Relaxed structures from a DFT study of these cases:
- Ta in place of one Mo atom 1.1 Å below the Si-terminated tetragonal MoSi2(112) surface
- Ta in place of one Mo atom 3.1 Å below the Si-terminated tetragonal MoSi2(112) surface
- Ta in place of one Mo atom 5.0 Å below the Si-terminated tetragonal MoSi2(112) surface

They can include metastable forms, forms that only their symmetry keeps from distorting, and reference structures, such as a clean host or a free molecule. Many lattices were held, and may come from another functional. Learned potentials proposed many of the starting structures, and made any amorphous part.

A slab (19 Mo, 48 Si and 1 Ta atoms), relaxed in rev-vdW-DF2 with the first 20 atoms held:
68
Lattice="9.0932 0 0 -4.5466 9.0856 0 0 0 24" pbc="T T F"
Si 2.273 3.452 5.5
Si 6.82 3.452 5.5
Si -2.273 7.995 5.5
Si 2.273 7.995 5.5
Si 0 2.289 6.172
Si 4.546 2.289 6.172
Si 0 6.832 6.172
Si 4.546 6.832 6.172
Mo 2.273 1.168 6.82
Mo 6.82 1.168 6.82
Mo -2.273 5.711 6.82
Mo 2.273 5.711 6.82
Si 0 0.047 7.468
Si 4.546 0.047 7.468
Si 0 4.59 7.468
Si 4.546 4.59 7.468
Si 2.273 3.426 8.141
Si 6.82 3.426 8.141
Si -2.273 7.969 8.141
Si 2.273 7.969 8.141
Mo 0 2.294 8.788
Mo 4.547 2.294 8.789
Mo 0 6.836 8.788
Mo 4.547 6.835 8.788
Si 2.273 1.161 9.403
Si 6.82 1.163 9.403
Si -2.273 5.706 9.408
Si 2.273 5.705 9.401
Si 0 0.007 10.096
Si 4.547 0.007 10.096
Si -0.001 4.553 10.101
Si 4.548 4.553 10.1
Mo 2.272 3.422 10.74
Mo 6.819 3.425 10.743
Mo -2.274 7.967 10.742
Mo 2.272 7.964 10.736
Si -0.002 2.302 11.434
Si 4.549 2.303 11.433
Si -0.003 6.844 11.437
Si 4.551 6.845 11.435
Si 2.273 1.134 12.073
Si 6.819 1.143 12.074
Si -2.273 5.682 12.1
Si 2.274 5.683 12.07
Mo -0.004 0.017 12.708
Mo 4.546 0.017 12.707
Mo 0.002 4.555 12.716
Mo 4.544 4.559 12.711
Si 2.277 3.398 13.292
Si 6.821 3.397 13.315
Si -2.268 7.939 13.327
Si 2.28 7.939 13.284
Si -0.007 2.292 14.208
Si 4.534 2.292 14.21
Si -0.008 6.835 14.217
Si 4.524 6.837 14.222
Mo 2.272 1.105 14.629
Mo 6.817 1.103 14.628
Mo 2.275 5.657 14.621
Ta -2.272 5.636 14.75
Si 4.5 0.026 15.307
Si 9.03 0.035 15.309
Si 0.026 4.547 15.341
Si 4.476 4.539 15.327
Si 2.062 7.866 15.745
Si 2.167 3.321 15.757
Si 6.694 3.266 15.794
Si -2.509 7.93 15.828

A slab (19 Mo, 48 Si and 1 Ta atoms), relaxed in rev-vdW-DF2 with the first 20 atoms held:
68
Lattice="9.0932 0 0 -4.5466 9.0856 0 0 0 24" pbc="T T F"
Si 2.273 3.452 5.5
Si 6.82 3.452 5.5
Si -2.273 7.995 5.5
Si 2.273 7.995 5.5
Si 0 2.289 6.172
Si 4.546 2.289 6.172
Si 0 6.832 6.172
Si 4.546 6.832 6.172
Mo 2.273 1.168 6.82
Mo 6.82 1.168 6.82
Mo -2.273 5.711 6.82
Mo 2.273 5.711 6.82
Si 0 0.047 7.468
Si 4.546 0.047 7.468
Si 0 4.59 7.468
Si 4.546 4.59 7.468
Si 2.273 3.426 8.141
Si 6.82 3.426 8.141
Si -2.273 7.969 8.141
Si 2.273 7.969 8.141
Mo 0 2.294 8.788
Mo 4.547 2.294 8.788
Mo 0 6.835 8.789
Mo 4.547 6.836 8.788
Si 2.273 1.161 9.403
Si 6.82 1.163 9.403
Si -2.273 5.706 9.408
Si 2.273 5.705 9.401
Si 0.001 0.007 10.096
Si 4.547 0.008 10.095
Si 0 4.553 10.101
Si 4.549 4.554 10.099
Mo 2.272 3.423 10.741
Mo 6.821 3.425 10.743
Mo -2.273 7.967 10.743
Mo 2.274 7.964 10.736
Si -0.002 2.304 11.434
Si 4.548 2.303 11.432
Si -0.006 6.846 11.436
Si 4.548 6.845 11.436
Si 2.274 1.135 12.073
Si 6.821 1.144 12.074
Si -2.274 5.683 12.101
Si 2.275 5.685 12.07
Mo 0.001 0.018 12.709
Mo 4.55 0.019 12.706
Mo 0.001 4.559 12.718
Mo 4.544 4.556 12.709
Si 2.281 3.4 13.292
Si 6.823 3.399 13.315
Si -2.277 7.94 13.326
Si 2.264 7.941 13.285
Si 0 2.293 14.204
Si 4.54 2.293 14.21
Si 0.02 6.841 14.226
Si 4.552 6.835 14.221
Mo 2.28 1.106 14.629
Mo 6.826 1.105 14.627
Mo 2.272 5.659 14.62
Ta -2.275 5.637 14.75
Si 0.041 0.033 15.31
Si 4.608 0.025 15.304
Si 0.033 4.548 15.343
Si 4.482 4.536 15.323
Si 2.475 7.868 15.748
Si 2.188 3.325 15.758
Si 6.757 3.269 15.796
Si -2.076 7.938 15.828

A slab (19 Mo, 48 Si and 1 Ta atoms), relaxed in rev-vdW-DF2 with the first 20 atoms held:
68
Lattice="9.0932 0 0 -4.5466 9.0856 0 0 0 24" pbc="T T F"
Si 2.273 3.452 5.5
Si 6.82 3.452 5.5
Si -2.273 7.995 5.5
Si 2.273 7.995 5.5
Si 0 2.289 6.172
Si 4.546 2.289 6.172
Si 0 6.832 6.172
Si 4.546 6.832 6.172
Mo 2.273 1.168 6.82
Mo 6.82 1.168 6.82
Mo -2.273 5.711 6.82
Mo 2.273 5.711 6.82
Si 0 0.047 7.468
Si 4.546 0.047 7.468
Si 0 4.59 7.468
Si 4.546 4.59 7.468
Si 2.273 3.426 8.141
Si 6.82 3.426 8.141
Si -2.273 7.969 8.141
Si 2.273 7.969 8.141
Mo 0 2.295 8.788
Mo 4.547 2.291 8.791
Mo 0 6.837 8.792
Mo 4.546 6.835 8.787
Si 2.273 1.162 9.404
Si 6.82 1.162 9.405
Si -2.274 5.705 9.403
Si 2.273 5.705 9.403
Si 0.001 0.003 10.094
Si 4.547 0.009 10.101
Si -0.001 4.549 10.102
Si 4.546 4.55 10.095
Mo 2.277 3.427 10.742
Mo 6.811 3.426 10.743
Mo -2.272 7.964 10.742
Mo 2.269 7.965 10.744
Si 0.001 2.308 11.434
Si 4.547 2.303 11.435
Si 0.001 6.845 11.436
Si 4.548 6.827 11.416
Si 2.284 1.152 12.085
Si 6.809 1.151 12.087
Si -2.274 5.68 12.079
Si 2.269 5.681 12.08
Mo 4.544 0.014 12.731
Mo -0.004 4.57 12.713
Mo 4.542 4.551 12.712
Ta -0.001 0.022 12.773
Si 2.277 3.404 13.313
Si 6.818 3.404 13.315
Si -2.235 7.937 13.304
Si 2.253 7.938 13.313
Si -0.021 2.308 14.235
Si 4.526 2.299 14.209
Si -0.024 6.827 14.207
Si 4.513 6.815 14.17
Mo -2.274 5.649 14.643
Mo 2.262 5.645 14.645
Mo 2.281 1.12 14.653
Mo 6.804 1.119 14.661
Si 4.485 0.041 15.349
Si -0.056 4.568 15.32
Si 4.49 4.575 15.319
Si 9.019 0.075 15.441
Si -2.594 7.861 15.744
Si 2.051 3.322 15.795
Si 6.578 3.332 15.796
Si 2.026 7.856 15.771

A slab (19 Mo, 48 Si and 1 Ta atoms), relaxed in rev-vdW-DF2 with the first 20 atoms held:
68
Lattice="9.0932 0 0 -4.5466 9.0856 0 0 0 24" pbc="T T F"
Si 2.273 3.452 5.5
Si 6.82 3.452 5.5
Si -2.273 7.995 5.5
Si 2.273 7.995 5.5
Si 0 2.289 6.172
Si 4.546 2.289 6.172
Si 0 6.832 6.172
Si 4.546 6.832 6.172
Mo 2.273 1.168 6.82
Mo 6.82 1.168 6.82
Mo -2.273 5.711 6.82
Mo 2.273 5.711 6.82
Si 0 0.047 7.468
Si 4.546 0.047 7.468
Si 0 4.59 7.468
Si 4.546 4.59 7.468
Si 2.273 3.426 8.141
Si 6.82 3.426 8.141
Si -2.273 7.969 8.141
Si 2.273 7.969 8.141
Mo 0.005 2.299 8.789
Mo 4.542 2.299 8.788
Mo -0.009 6.83 8.789
Mo 4.556 6.83 8.789
Si 2.274 1.162 9.409
Si 6.82 1.169 9.405
Si -2.273 5.703 9.411
Si 2.274 5.688 9.395
Si 0.017 0.015 10.102
Si 4.532 0.015 10.102
Si -0.002 4.55 10.105
Si 4.549 4.549 10.105
Mo 2.272 3.416 10.75
Mo 6.819 3.429 10.753
Mo -2.274 7.965 10.751
Ta 2.273 7.964 10.756
Si 0.004 2.302 11.437
Si 4.546 2.302 11.437
Si -0.011 6.836 11.443
Si 4.561 6.836 11.443
Si 2.274 1.141 12.088
Si 6.821 1.155 12.106
Si -2.273 5.682 12.086
Si 2.273 5.677 12.102
Mo 0.007 0.022 12.735
Mo 4.538 0.022 12.735
Mo -0.007 4.552 12.731
Mo 4.55 4.552 12.733
Si 2.28 3.399 13.313
Si 6.825 3.402 13.32
Si -2.267 7.942 13.313
Si 2.284 7.946 13.346
Si -0.017 2.288 14.21
Si 4.531 2.289 14.209
Si -0.02 6.827 14.214
Si 4.532 6.828 14.215
Mo -2.274 5.652 14.649
Mo 2.273 1.108 14.653
Mo 6.819 1.112 14.66
Mo 2.272 5.641 14.664
Si 4.491 0.027 15.338
Si 9.042 0.025 15.341
Si -0.055 4.563 15.335
Si 4.497 4.564 15.337
Si 2.041 3.316 15.791
Si 6.591 3.326 15.8
Si -2.507 7.861 15.788
Si 2.031 7.861 15.798
